Relaxed surfaces of Zr4BN3 (Pm-3m)

Miller indices refer to the conventional cell with roughly a = 4.7 Å. A slab's termination, or an adsorbate's site, needn't be the most stable one. Unless it was free, the lattice is the bulk crystal's, which may come from another functional.

A (100) slab with Cl added as an adsorbate (B4ClN12Zr16), relaxed in RPBE with the first 16 atoms held:
33
Lattice="4.6873 4.6873 0 -4.6873 4.6873 0 0 0 22.031" pbc="T T F"
B -2.344 2.344 6.113
B 2.344 2.344 6.113
N 0 0 6.356
Zr 0 2.344 6.371
Zr -2.344 4.687 6.371
N 0 4.687 6.356
Zr 2.344 4.687 6.371
Zr 0 7.031 6.371
Zr 0 0 8.594
Zr -2.344 2.344 8.594
N 0 2.344 8.594
Zr 2.344 2.344 8.594
N -2.344 4.687 8.594
Zr 0 4.687 8.594
N 2.344 4.687 8.594
N 0 7.031 8.594
Zr 0 2.32 10.928
Zr -2.367 4.687 10.928
Zr 2.367 4.687 10.928
Zr 0 7.055 10.928
N 0 0 11.005
B -2.344 2.344 10.987
B 2.344 2.344 10.987
N 0 4.687 10.991
Zr 0 4.687 13.122
Zr -2.343 2.344 13.244
Zr 2.344 2.343 13.244
N 0 2.371 13.263
N -2.316 4.687 13.263
N 2.317 4.687 13.263
N 0 7.004 13.263
Zr 0 0 13.371
Cl 0 0 15.847

A (100) slab with Cl added as an adsorbate (B4ClN12Zr16), relaxed in RPBE with the first 16 atoms held:
33
Lattice="4.6873 4.6873 0 -4.6873 4.6873 0 0 0 22.031" pbc="T T F"
N 0 2.344 6.212
N -2.344 4.687 6.212
N 2.344 4.687 6.212
N 0 7.031 6.212
Zr -2.344 2.344 6.307
Zr 2.344 2.344 6.307
Zr 0 0 6.423
Zr 0 4.687 6.423
N 0 0 8.594
B -2.344 2.344 8.594
Zr 0 2.344 8.594
B 2.344 2.344 8.594
Zr -2.344 4.687 8.594
N 0 4.687 8.594
Zr 2.344 4.687 8.594
Zr 0 7.031 8.594
Zr 0 4.702 10.893
Zr -2.298 7.031 10.947
Zr 2.298 7.031 10.947
Zr 0 9.36 10.893
N 0 2.344 10.981
N -2.344 4.687 10.997
N 2.344 4.687 10.997
N 0 7.031 10.96
N 0 0.008 13.161
Zr 0 2.344 13.169
Zr -2.344 4.687 13.177
N 0 4.679 13.161
Zr 2.344 4.687 13.177
B -2.322 2.344 13.353
B 2.322 2.344 13.353
Zr 0 7.031 13.502
Cl 0 7.031 15.941

A (100) slab with CO added as an adsorbate (B4CN12OZr16), relaxed in RPBE with the first 16 atoms held:
34
Lattice="4.6873 4.6873 0 -4.6873 4.6873 0 0 0 22.031" pbc="T T F"
N 0 2.344 6.212
N -2.344 4.687 6.212
N 2.344 4.687 6.212
N 0 7.031 6.212
Zr -2.344 2.344 6.307
Zr 2.344 2.344 6.307
Zr 0 0 6.423
Zr 0 4.687 6.423
N 0 0 8.594
B -2.344 2.344 8.594
Zr 0 2.344 8.594
B 2.344 2.344 8.594
Zr -2.344 4.687 8.594
N 0 4.687 8.594
Zr 2.344 4.687 8.594
Zr 0 7.031 8.594
Zr 0 0 10.866
Zr -2.344 2.343 10.924
Zr 0 4.687 10.866
N 0.004 2.343 10.982
Zr 2.344 2.343 10.952
N -2.343 4.691 10.982
N 2.344 4.683 10.982
N -0.004 7.031 10.982
Zr -0.037 2.343 13.152
Zr -2.343 4.65 13.152
N -4.687 4.687 13.15
N 0.001 4.687 13.151
Zr 2.344 4.724 13.152
Zr 0.037 7.031 13.152
B -2.343 2.343 13.405
B -2.343 7.03 13.546
C 2.327 2.341 14.982
O 2.314 2.339 16.184
